Relaxed structures: amorphous SiO2/HfO2 with an oxide layer of 50% P and 50% Sn

Each slab has the added oxide between SiO2 below and HfO2 above. Learned potentials melted, quenched and relaxed it. DFT then relaxed only its middle, for up to 12 steps.

A slab (Hf24O114P4Si24Sn4), relaxed in r2SCAN:
170
Lattice="10.5 0 0 0 10.5 0 0 0 30" pbc="T T F"
O 4.05 3.231 5.288
O 6.595 4.036 5.36
O 1.349 4.02 5.54
O 7.47 6.649 5.551
O 6.12 1.372 5.697
O 5.039 7.69 5.706
O 3.249 5.728 5.771
Si 5.555 2.891 5.872
O 6.96 9.418 5.907
Si 2.902 4.169 6.02
O 9.084 4.483 5.959
Si 7.578 5.099 6.125
Si 6.583 7.89 6.187
O 8.576 0.774 6.379
Si 0.034 3.964 6.525
Si 3.808 7.034 6.535
Si 7.029 0.372 6.633
O 2.605 8.134 6.644
O 0.008 2.388 6.912
O 0.534 10.145 6.876
Si 9.966 0.881 7.189
O 5.448 2.96 7.479
Si 1.488 8.949 7.53
O 2.979 3.756 7.612
O 0.316 5.029 7.716
O 6.995 5.216 7.66
O 6.71 7.757 7.811
O 4.504 6.445 7.909
O 0.514 7.755 8.086
O 6.599 0.377 8.258
Si 4.164 3.02 8.436
Si 6.077 6.374 8.378
O 2.411 9.719 8.616
O 9.461 0.794 8.719
Si 0.559 6.25 8.727
O 3.743 1.508 8.844
Si 7.879 0.907 9.265
O 1.995 6.094 9.46
Si 3.168 0.194 9.66
O 7.815 2.485 9.732
O 4.745 3.878 9.656
O 9.959 6.303 9.938
O 6.073 6.179 9.965
O 4.513 10.126 10.379
O 7.761 10.473 10.565
O 2.057 0.106 10.901
O 2.712 3.291 11.002
Si 4.093 4.132 11.084
Si 2.247 6.315 11.053
O 7.919 7.374 11.174
Sn 8.791 3.062 11.35
O 3.722 5.7 11.38
Si 9.222 6.433 11.384
Si 6.401 6.895 11.374
O 2.089 7.882 11.391
O 0.204 2.812 11.528
O 5.416 8.1 11.684
O 8.734 4.94 11.819
O 1.221 5.299 11.837
Si 4.892 9.599 11.874
Si 1.474 3.672 11.997
Si 2.078 9.402 12.022
Si 7.624 0.223 12.163
O 5.124 3.66 12.242
O 8.057 1.731 12.562
O 9.933 7.284 12.608
O 6.07 10.469 12.564
O 6.345 5.915 12.662
O 3.522 9.585 12.762
O 8.618 9.656 12.845
O 0.787 9.479 13.011
Si 9.855 8.752 13.302
O 2.057 3.331 13.448
Si 5.754 4.622 13.394
O 6.761 3.81 14.389
O 4.612 5.031 14.493
O 2.195 6.274 14.478
O 9.569 8.705 14.936
Sn 2.752 4.315 14.959
O 4.132 7.763 15.42
P 2.741 7.122 15.617
O 0.991 3.925 15.773
Sn 5.708 3.732 16.075
O 1.729 8.123 16.139
O 4.831 0.502 16.335
O 3.82 3.259 16.266
O 8.961 6.832 16.36
P 9.061 8.365 16.359
O 9.267 4.172 16.734
O 3.089 6.08 16.787
O 7.76 8.987 16.849
O 6.273 5.58 17.029
P 0.259 4.037 17.089
O 2.294 0.555 17.158
P 3.817 0.189 17.329
Hf 4.933 7.244 17.266
O 10.106 8.968 17.341
O 6.687 2.771 17.426
O 3.688 9.158 17.736
Sn 8.199 5.563 17.783
O 0.657 5.287 17.9
Hf 1.488 9.149 17.948
O 0.59 2.827 17.995
O 6.15 7.886 18.655
O 3.963 0.901 18.769
O 3.912 6.91 18.939
O 6.384 0.259 19.028
O 8.853 0.53 18.955
O 8.679 7.132 19.008
Hf 7.414 2.067 19.066
O 3.139 3.873 19.096
O 8.418 4.014 19.134
Hf 7.661 9.192 19.115
Hf 2.179 1.996 19.161
Hf 2.265 5.763 19.198
O 1.209 7.66 19.3
O 1.204 0.055 19.453
O 5.951 2.387 20.392
O 5.869 5.511 20.386
Hf 4.961 0.273 20.535
Hf 10.078 0.568 20.514
O 0.725 2.334 20.549
O 0.73 5.412 20.498
Hf 10.026 7.143 20.505
Hf 5.121 7.407 20.536
Hf 9.845 3.919 20.579
Hf 4.669 3.967 20.568
O 6.402 9.051 20.826
O 9.199 9.105 20.753
O 3.786 9.147 20.918
O 3.438 1.982 20.967
O 8.699 2.134 20.977
O 3.358 5.643 21.034
O 8.821 5.631 21.118
O 4.685 0.371 22.647
O 9.933 0.372 22.641
O 4.682 3.867 22.648
O 9.932 3.869 22.643
O 4.68 7.366 22.642
O 9.929 7.367 22.636
O 2.155 0.37 22.841
O 7.402 0.367 22.838
O 2.152 3.868 22.842
O 7.401 3.866 22.841
O 2.148 7.368 22.831
O 7.4 7.367 22.83
Hf 3.269 2.12 23.132
Hf 8.518 2.117 23.125
Hf 3.266 5.62 23.126
Hf 8.516 5.618 23.12
Hf 3.266 9.117 23.123
Hf 8.516 9.117 23.118
Hf 0.679 0.367 24.229
Hf 5.93 0.365 24.232
Hf 0.677 3.868 24.231
Hf 5.93 3.866 24.233
Hf 0.677 7.368 24.223
Hf 5.929 7.365 24.226
O 4.631 2.12 24.612
O 9.88 2.12 24.603
O 1.821 5.621 24.649
O 4.63 5.621 24.603
O 7.074 5.619 24.647
O 9.879 5.623 24.599
O 1.823 9.115 24.648
O 4.632 9.116 24.598
O 7.075 9.113 24.648
O 9.881 9.119 24.593
O 1.823 2.119 24.655
O 7.074 2.115 24.652

A slab (Hf24O114P4Si24Sn4), relaxed in r2SCAN:
170
Lattice="10.5 0 0 0 10.5 0 0 0 30" pbc="T T F"
O 5.556 5.339 5.415
O 2.915 6.08 5.441
O 4.749 7.971 5.535
O 3.831 10.454 5.454
O 6.627 9.704 5.558
O 1.243 9.675 5.689
Si 4.431 6.442 5.92
O 7.293 3.114 5.967
O 9.223 9.119 5.957
Si 5.069 9.499 5.994
O 1.045 4.351 6.075
O 0.517 7.113 6.074
Si 2.395 0.167 6.252
O 1.891 1.73 6.307
Si 1.555 5.878 6.331
O 9.864 2.401 6.378
Si 6.113 4.17 6.413
Si 0.204 8.68 6.465
Si 7.862 9.688 6.635
Si 0.844 2.901 6.811
Si 8.362 2.306 6.944
O 4.822 3.277 6.885
O 8.015 0.734 7.123
O 4.457 6.346 7.534
O 5.171 9.845 7.593
O 2.683 10.059 7.739
O 6.718 4.893 7.752
O 7.599 8.615 7.85
O 1.917 5.953 7.912
O 0.293 8.938 8.072
O 8.348 3.036 8.415
O 0.941 3.118 8.425
Si 4.509 2.993 8.465
Si 3.371 5.82 8.597
Si 4.021 10.445 8.574
O 3.85 1.557 8.664
Si 7.117 3.914 8.995
O 3.652 4.265 9.014
O 5.88 2.955 9.329
Si 7.112 8.123 9.283
O 10.439 0.785 9.352
O 5.808 7.197 9.474
Si 0.392 9.702 9.551
Si 0.582 2.259 9.785
O 8.246 7.16 9.838
O 3.399 6.705 9.962
O 4.238 9.883 10.022
O 6.875 9.445 10.2
O 7.801 4.586 10.278
O 10.066 8.727 10.544
O 1.664 9.895 10.601
O 10.084 3.203 10.655
Si 4.816 6.917 10.736
O 1.843 1.913 10.792
O 10.138 5.898 10.821
Si 9.255 4.534 11.015
Si 9.373 7.343 10.952
Si 5.49 9.631 11.011
O 5.146 5.556 11.521
Si 1.838 0.558 11.736
O 5.048 8.221 11.687
O 5.668 0.415 11.903
O 5.381 3.096 12.172
O 8.778 7.525 12.461
O 8.81 4.607 12.581
O 3.006 0.148 12.793
O 0.557 0.843 12.754
Si 5.832 1.703 12.838
Si 5.065 4.583 12.817
O 7.375 1.803 13.238
O 3.737 4.278 13.672
O 6.46 4.861 13.732
Sn 7.863 6.365 13.709
O 4.411 6.702 13.777
Sn 8.134 3.391 14.036
O 4.882 1.365 14.124
Si 3.865 0.102 14.205
P 0.505 1.498 14.195
O 9.874 2.499 14.232
O 4.678 9.188 14.26
O 1.785 2.304 14.43
O 6.635 7.714 14.476
P 5.069 7.719 14.621
O 8.91 5.28 15.004
O 0.275 0.361 15.166
Hf 3.038 3.694 15.395
O 3.102 0.239 15.595
O 7.45 3.291 15.887
O 4.75 7.469 16.125
O 8.425 9.348 16.102
O 4.84 3.491 16.2
O 3.005 5.429 16.345
O 1.237 8.042 16.288
Hf 10.454 9.477 16.695
O 6.581 0.517 16.774
O 0.19 3.86 16.758
Sn 8.737 4.58 16.931
Hf 5.204 5.437 16.948
O 7.225 6.064 17.138
P 7.67 10.046 17.245
O 2.241 2.623 17.269
Hf 2.65 7.284 17.411
Sn 2.979 0.477 17.527
Hf 6.322 2.456 17.456
O 8.779 0.4 17.935
P 0.985 3.254 17.938
O 1.147 10.461 17.867
O 3.564 9.09 18.111
O 8.19 3.095 18.163
O 7.07 8.974 18.184
O 4.474 1.521 18.297
O 4.292 6.291 18.439
O 9.725 8.448 18.372
O 5.737 4.191 18.485
O 9.435 5.658 18.482
O 0.221 2.203 18.71
Hf 8.037 7.211 18.716
O 1.368 4.371 18.949
O 1.755 7.456 19.218
O 6.848 1.679 19.564
Hf 8.931 1.783 19.612
O 6.842 6.432 20.016
Hf 3.317 8.757 20.119
Hf 10.451 5.227 20.184
Hf 5.166 5.433 20.154
Hf 0.098 8.93 20.154
Hf 5.043 1.74 20.271
O 1.766 9.851 20.42
O 9.396 0.013 20.601
O 9.406 3.613 20.635
O 9.588 7.061 20.628
O 4.333 3.563 20.703
O 4.287 10.473 20.68
O 4.029 6.979 20.796
O 0.209 1.763 22.353
O 5.459 1.763 22.351
O 0.21 5.263 22.355
O 5.46 5.265 22.352
O 0.213 8.758 22.357
O 5.46 8.761 22.353
O 2.932 1.771 22.546
O 8.181 1.762 22.545
O 2.931 5.274 22.548
O 8.182 5.266 22.549
O 2.932 8.768 22.548
O 8.184 8.762 22.548
Hf 4.047 0.019 22.834
Hf 9.298 0.013 22.835
Hf 4.047 3.522 22.834
Hf 9.297 3.514 22.835
Hf 4.05 7.02 22.837
Hf 9.301 7.014 22.84
Hf 1.462 1.769 23.936
Hf 6.71 1.762 23.935
Hf 1.462 5.27 23.94
Hf 6.712 5.264 23.938
Hf 1.464 8.767 23.941
Hf 6.713 8.762 23.938
O 0.166 0.019 24.31
O 5.415 0.017 24.309
O 0.166 3.519 24.31
O 5.416 3.518 24.309
O 0.17 7.014 24.316
O 5.42 7.015 24.311
O 2.608 0.021 24.359
O 7.857 0.013 24.359
O 2.608 3.521 24.361
O 7.857 3.511 24.358
O 2.614 7.021 24.367
O 7.862 7.015 24.365

A slab (Hf24O114P4Si24Sn4), relaxed in r2SCAN:
170
Lattice="10.5 0 0 0 10.5 0 0 0 30" pbc="T T F"
O 7.792 6.409 5.44
O 5.131 6.697 5.548
O 9.318 0.576 5.553
O 4.4 3.028 5.63
O 6.5 4.325 5.593
O 0.735 9.336 5.577
O 9.634 3.344 5.724
O 1.735 3.892 5.815
O 2.828 7.731 5.837
O 7.236 1.981 5.878
O 10.344 5.91 5.931
Si 6.416 5.857 6.014
Si 8.843 1.992 6.214
Si 5.953 2.95 6.195
O 9.013 8.357 6.193
Si 0.259 4.372 6.334
Si 9.833 9.723 6.29
Si 9.035 6.769 6.395
Si 2.049 9.017 6.435
Si 3.193 3.701 6.543
O 2.794 10.474 6.542
Si 3.943 6.858 6.65
O 3.531 5.275 7.024
O 6.294 5.914 7.644
O 3.059 2.506 7.665
O 9.304 1.963 7.783
O 5.747 2.725 7.784
Si 2.815 0.906 7.895
O 4.352 7.884 7.887
O 1.593 8.544 7.917
O 9.842 10.011 7.89
O 0.318 4.396 7.962
O 8.743 6.346 7.968
Si 10.226 0.905 8.617
O 1.346 0.961 8.586
Si 7.461 5.685 8.746
O 3.918 0.04 8.78
O 7.516 4.09 9.063
Si 4.22 8.936 9.146
Si 6.257 3.119 9.25
O 1.369 6.345 9.313
Si 0.354 5.051 9.443
Si 1.55 7.937 9.415
O 6.829 6.494 9.993
O 5.596 8.838 9.983
O 9.758 1.062 10.13
O 6.63 1.777 10.124
O 9.442 5.622 10.127
O 2.986 8.375 10.057
O 5.215 3.934 10.214
O 0.383 8.603 10.309
O 8.225 8.652 10.37
Si 6.792 7.969 10.638
O 0.812 4.132 10.707
Si 9.576 8.538 11.269
Si 9.567 0.958 11.701
P 6.67 1.469 11.674
Si 5.401 4.138 11.808
Sn 10.241 5.436 11.964
O 6.209 0.152 12.076
O 8.173 1.776 12.081
O 9.55 9.921 12.15
O 9.629 7.316 12.311
O 6.629 7.726 12.255
O 5.834 2.636 12.354
O 4.078 4.838 12.423
O 6.562 5.109 12.384
O 0.261 1.692 12.502
O 1.588 5.933 12.514
Si 2.597 4.864 13.083
O 2.285 3.24 13.222
Si 6.555 6.484 13.261
Si 1.467 1.882 13.537
O 2.469 0.501 13.622
O 9.771 4.695 13.771
O 5.233 6.782 14.205
O 7.69 6.208 14.402
O 0.119 9.701 14.536
O 8.236 0.198 14.677
O 2.706 5.547 14.66
Si 8.62 4.96 14.864
O 0.863 2.12 15.038
Sn 2.019 9.646 15.003
O 7.802 3.553 15.102
P 9.291 9.805 15.338
O 3.071 8.056 15.36
O 0.787 7.071 15.63
P 2.228 6.609 15.663
O 8.89 8.41 15.743
Hf 7.786 1.811 15.977
Sn 5.273 7.458 16.03
O 9.148 5.432 16.406
O 5.72 9.262 16.441
O 9.567 0.2 16.621
O 5.962 1.545 16.562
O 1.982 0.103 16.662
Hf 0.599 1.803 16.902
O 2.7 6.081 17.039
O 9.303 2.654 17.111
Sn 9.866 7.263 17.246
O 5.643 6.118 17.341
Hf 5.55 0.149 17.879
O 1.027 3.307 18.228
O 8.273 8.161 18.23
O 0.444 8.758 18.181
O 3.712 0.992 18.294
O 3.828 8.71 18.302
Hf 9.292 4.338 18.371
O 7.524 0.404 18.465
O 7.348 3.314 18.519
O 0.311 5.827 18.46
O 0.471 0.718 18.673
O 3.978 3.947 18.652
Hf 2.22 10.129 18.746
Hf 5.932 4.808 18.891
Hf 2.257 5.055 18.886
Hf 9.269 9.922 18.926
O 8.06 5.738 19.033
O 3.414 6.623 19.648
P 3.909 8.072 19.766
O 5.585 0.98 19.909
Hf 7.356 1.963 20.034
Hf 3.956 2.28 19.984
Hf 7.429 7.38 20.003
Hf 0.499 2.179 20.156
O 5.371 8.535 20.168
O 2.264 1.071 20.303
O 9.202 1.061 20.299
O 9.492 3.63 20.276
O 5.947 6.095 20.292
O 2.73 8.919 20.383
O 5.731 3.413 20.511
O 2.135 3.73 20.483
O 8.929 8.825 20.534
O 0.469 7.635 22.146
O 3.97 7.636 22.146
O 7.471 7.636 22.148
O 0.469 2.384 22.154
O 3.966 2.385 22.154
O 7.467 2.386 22.156
O 0.469 4.911 22.344
O 3.966 4.911 22.341
O 7.468 4.912 22.344
O 0.469 10.163 22.344
O 3.974 10.164 22.343
O 7.472 10.165 22.34
Hf 2.217 3.794 22.636
Hf 5.716 3.796 22.634
Hf 9.217 3.796 22.635
Hf 2.221 9.048 22.627
Hf 5.722 9.048 22.627
Hf 9.219 9.047 22.63
Hf 0.469 1.131 23.738
Hf 3.971 1.131 23.737
Hf 7.471 1.132 23.737
Hf 0.47 6.383 23.731
Hf 3.968 6.384 23.73
Hf 7.469 6.384 23.731
O 2.217 2.424 24.112
O 5.714 2.428 24.11
O 9.221 2.426 24.11
O 2.218 7.676 24.099
O 5.719 7.679 24.101
O 9.222 7.677 24.103
O 2.219 5.234 24.161
O 5.717 5.238 24.155
O 9.218 5.236 24.159
O 2.222 10.482 24.157
O 5.724 10.485 24.159
O 9.217 10.483 24.162

A slab (Hf24O114P4Si24Sn4), relaxed in r2SCAN:
170
Lattice="10.5 0 0 0 10.5 0 0 0 30" pbc="T T F"
O 3.676 7.601 5.264
O 3.082 10.198 5.398
O 5.307 5.463 5.479
O 2.122 2.226 5.561
O 2.661 4.949 5.554
O 0.123 4.007 5.756
O 5.762 9.239 5.771
Si 3.829 6.07 5.861
Si 4.127 9.036 5.943
O 0.396 0.261 5.989
O 7.866 4.524 6.013
O 7.292 7.121 6.004
Si 1.979 0.696 6.137
O 8.884 2.026 6.114
Si 1.704 3.715 6.117
O 8.358 9.813 6.068
Si 9.169 3.607 6.438
Si 6.698 5.622 6.36
Si 7.172 8.71 6.437
Si 9.377 0.523 6.566
O 3.804 6.419 7.444
O 4.008 9.13 7.56
O 2.336 0.606 7.731
O 1.901 3.538 7.72
O 6.119 5.39 7.912
O 9.402 3.874 8.023
O 7.287 8.563 8.071
O 9.405 0.626 8.193
O 8.967 6.445 8.307
Si 4.685 5.792 8.635
Si 3.455 10.267 8.555
Si 9.754 5.168 8.928
O 0.86 5.498 8.98
Si 8.414 7.812 8.981
O 4.608 0.813 9.078
Si 2.027 4.348 9.105
O 9.79 8.694 9.071
O 3.601 4.732 9.255
Si 9.693 10.252 9.483
O 2.848 9.449 9.817
O 5.047 6.787 9.856
O 0.442 0.32 10.317
O 1.58 3.536 10.433
O 9.165 4.824 10.405
O 7.809 7.493 10.409
O 8.394 10.321 10.424
Si 4.886 1.195 10.679
O 6.52 1.357 10.939
O 4.224 2.635 11.036
Si 3.167 9.367 11.408
Si 4.851 6.759 11.473
O 4.289 0.028 11.638
O 3.728 7.899 11.83
Si 0.671 0.37 11.927
O 4.437 5.257 11.862
Si 1.349 3.367 12.028
Si 9.091 4.877 12.015
Si 7.734 7.446 12.016
Si 8.265 10.353 12.018
O 1.8 9.726 12.241
O 6.966 0.881 12.26
O 1.207 1.81 12.35
Si 4.226 3.714 12.267
O 6.21 7.013 12.305
O 0.019 4.214 12.522
O 8.927 6.434 12.508
O 9.717 0.245 12.649
O 7.741 4.223 12.622
O 7.997 8.899 12.616
O 2.69 3.786 12.852
O 5.399 3.207 13.258
Si 6.864 3.607 13.875
O 7.92 2.523 14.446
O 6.705 8.834 14.954
O 6.446 4.541 15.151
Sn 0.706 5.91 15.166
O 5.873 0.738 15.405
O 0.408 1.414 15.441
O 10.025 7.624 15.423
P 6.852 10.025 15.775
O 8.275 0.16 15.889
Hf 9.069 1.97 15.911
O 2.152 6.951 16.258
O 9.508 4.235 16.485
O 3.01 0.094 16.64
O 4.225 5.699 16.697
Sn 5.664 4.338 16.949
P 9.794 8.041 16.86
Sn 4.767 0.847 17.034
Sn 1.188 0.617 17.053
O 4.282 2.854 17.062
P 3.3 6.787 17.232
O 8.325 8.176 17.236
O 0.124 9.334 17.29
O 6.384 9.881 17.311
O 7.633 2.946 17.389
O 4.045 8.089 17.514
P 8.443 4.261 17.582
O 7.403 5.372 17.634
O 10.12 1.78 17.884
O 10.405 7.024 17.861
O 2.786 6.46 18.701
O 5.104 1.418 18.921
O 2.002 1.48 18.901
O 5.198 4.328 19.01
O 9.223 4.268 18.979
Hf 7.212 8.573 18.978
O 1.987 4.03 19.192
Hf 3.741 2.888 19.347
O 8.939 9.756 19.256
Hf 0.357 2.881 19.389
O 1.96 9.181 19.384
O 5.413 9.498 19.435
Hf 0.02 8.369 19.517
O 5.839 7.074 19.56
Hf 3.892 8.197 19.615
O 8.592 7.287 19.95
Hf 2.095 5.52 20.642
O 0.489 6.72 20.6
Hf 2.007 0.256 20.721
Hf 5.529 0.491 20.74
O 7.23 1.584 20.705
Hf 5.439 5.484 20.66
Hf 9.092 5.559 20.728
Hf 8.798 0.445 20.831
O 0.14 1.501 20.768
O 3.648 1.566 20.929
O 3.693 6.741 21.026
O 0.225 4.239 21.132
O 3.769 4.19 21.12
O 7.277 4.75 21.141
O 0.203 9.511 21.235
O 3.677 9.539 21.231
O 7.227 9.525 21.184
O 1.982 0.191 22.845
O 5.482 0.194 22.839
O 8.973 0.193 22.841
O 1.984 5.443 22.849
O 5.486 5.446 22.851
O 8.975 5.444 22.853
O 1.986 2.914 23.038
O 5.483 2.917 23.043
O 8.981 2.918 23.041
O 1.985 8.164 23.04
O 5.488 8.164 23.044
O 8.984 8.164 23.041
Hf 0.234 4.031 23.33
Hf 3.735 4.03 23.331
Hf 7.232 4.034 23.334
Hf 0.233 9.279 23.326
Hf 3.737 9.278 23.324
Hf 7.234 9.28 23.325
Hf 1.984 1.442 24.428
Hf 5.482 1.44 24.427
Hf 8.98 1.443 24.427
Hf 1.985 6.694 24.432
Hf 5.486 6.693 24.437
Hf 8.983 6.694 24.436
O 0.227 0.146 24.797
O 3.736 0.144 24.797
O 7.229 0.147 24.799
O 0.235 2.587 24.85
O 0.235 5.397 24.804
O 3.735 5.396 24.806
O 7.231 5.397 24.815
O 3.731 2.586 24.857
O 7.232 2.589 24.857
O 0.235 7.84 24.855
O 3.735 7.838 24.855
O 7.237 7.842 24.859

A slab (Hf24O114P4Si24Sn4), relaxed in r2SCAN:
170
Lattice="10.5 0 0 0 10.5 0 0 0 30" pbc="T T F"
O 2.317 4.683 5.23
O 4.77 3.497 5.423
O 10.159 4.002 5.392
O 4.715 6.122 5.5
O 7.372 3.883 5.782
Si 3.841 4.795 5.822
O 1.594 2.268 6.003
Si 1.159 3.825 6.018
O 6.919 7.622 6.034
O 6.469 1.469 6.255
Si 6.066 3.047 6.306
Si 8.874 3.632 6.344
O 2.811 0.039 6.376
O 8.157 9.908 6.376
Si 5.41 7.195 6.51
O 8.982 2.022 6.637
O 4.389 8.449 6.578
O 9.612 7.793 6.79
Si 7.846 0.887 6.933
Si 8.081 8.376 6.918
Si 2.26 1.358 7.152
Si 3.17 9.232 7.269
O 3.602 4.779 7.421
O 1.856 8.238 7.436
O 1.033 4.197 7.605
O 8.996 4.578 7.666
O 5.712 3.369 7.878
Si 0.318 7.854 7.911
O 3.384 2.216 7.964
O 5.585 6.609 8.025
O 1.217 0.791 8.255
Si 4.162 3.597 8.363
O 7.768 0.681 8.518
Si 10.361 4.846 8.519
O 7.567 8.204 8.477
O 3.718 9.927 8.645
O 0.245 6.421 8.685
O 10.392 9.069 8.887
Si 6.442 7.265 9.184
Si 0.452 0.013 9.438
O 9.947 1.224 9.804
O 3.891 4.016 9.929
O 9.931 4.268 9.947
O 5.194 7.964 9.948
Si 8.363 1.055 9.991
Si 4.582 9.457 10.024
O 7.259 6.22 10.085
O 5.918 10.205 10.578
O 7.735 2.379 10.716
O 1.583 5.206 10.732
O 1.182 10.108 10.826
O 8.367 10.277 10.984
Si 3 4.516 11.206
Si 0.053 5.083 11.216
O 3.612 9.519 11.296
O 9.62 6.41 11.438
Si 7.966 6.545 11.519
Si 7.059 9.655 11.681
O 3.633 5.914 11.921
O 7.423 8.046 11.873
Si 2.133 9.367 11.874
O 1.846 7.729 11.977
Sn 8.304 3.467 12.225
O 2.697 3.496 12.376
O 10.283 3.967 12.389
O 7.527 5.261 12.435
P 2.621 6.682 12.838
O 6.79 10.421 13.056
O 2.036 9.891 13.373
O 1.648 5.748 13.517
O 7.966 2.604 13.911
O 3.411 7.488 13.851
Hf 1.451 3.659 14.087
O 1.857 1.77 14.226
O 5.815 8.113 14.433
Si 2.648 0.415 14.477
O 4.258 0.418 14.485
Sn 5.997 10.027 14.78
O 4.928 5.65 14.9
O 10.168 3.743 15.011
Si 4.603 7.239 15.002
Si 8.707 3.124 15.278
O 7.738 9.533 15.801
O 2.501 3.768 15.855
O 7.712 4.271 15.953
O 2.179 10.38 15.966
O 8.837 1.854 16.258
Sn 5.54 4.432 16.299
O 4.002 7.924 16.32
O 5.252 2.582 16.746
O 9.584 6.815 16.714
O 5.938 0.057 16.986
O 1.498 5.649 17.009
P 2.491 4.516 17.205
P 7.161 9.494 17.23
P 1.496 10.453 17.344
O 0.525 9.302 17.434
O 3.919 5.018 17.467
O 6.376 5.685 17.538
O 0.812 1.295 17.57
Hf 8.435 5.568 17.563
O 6.344 8.265 17.589
Hf 0.674 7.296 17.825
Sn 9.481 1.962 18.099
Hf 4.367 8.621 18.187
O 8.201 9.757 18.297
O 2.095 3.69 18.445
O 2.65 10.295 18.366
Hf 5.603 1.727 18.506
O 9.097 3.912 18.602
O 2.592 7.555 18.616
O 7.574 1.564 18.739
O 7.825 6.655 19.149
O 6.271 3.619 19.231
O 4.907 10.25 19.402
O 10.42 6.687 19.462
Hf 5.957 5.641 19.556
O 4.857 7.4 19.705
O 4.133 2.102 19.848
O 9.581 1.721 20.102
Hf 7.95 3.223 20.368
Hf 2.815 3.546 20.415
O 4.202 5.065 20.414
Hf 8.293 10.464 20.395
Hf 3.189 0.207 20.481
Hf 2.996 6.872 20.488
O 9.791 9.182 20.468
Hf 8.915 7.443 20.624
O 2.409 8.835 20.942
O 1.941 1.729 20.973
O 7.282 5.134 21.022
O 1.79 5.278 20.983
O 7.305 8.762 20.976
O 7.04 1.614 21.081
O 3.159 0.001 22.613
O 3.157 3.502 22.617
O 8.408 3.499 22.621
O 3.152 7.01 22.615
O 8.404 6.999 22.619
O 8.41 10.494 22.621
O 0.633 0.002 22.808
O 5.884 0 22.814
O 0.631 3.503 22.809
O 5.884 3.501 22.815
O 0.628 7.003 22.809
O 5.879 7.001 22.812
Hf 6.999 1.75 23.107
Hf 1.749 1.752 23.098
Hf 1.746 5.254 23.1
Hf 6.996 5.253 23.105
Hf 1.748 8.752 23.097
Hf 6.997 8.751 23.105
Hf 4.412 -0.001 24.199
Hf 4.412 3.5 24.201
Hf 9.664 3.499 24.202
Hf 4.409 7.002 24.2
Hf 9.662 7.001 24.201
Hf 9.667 10.498 24.201
O 0.313 1.749 24.622
O 5.561 1.75 24.627
O 3.12 1.753 24.57
O 8.373 1.752 24.576
O 0.311 5.251 24.624
O 3.117 5.256 24.571
O 5.557 5.251 24.628
O 8.37 5.253 24.575
O 5.56 8.749 24.627
O 8.37 8.75 24.578
O 0.312 8.751 24.624
O 3.119 8.757 24.571
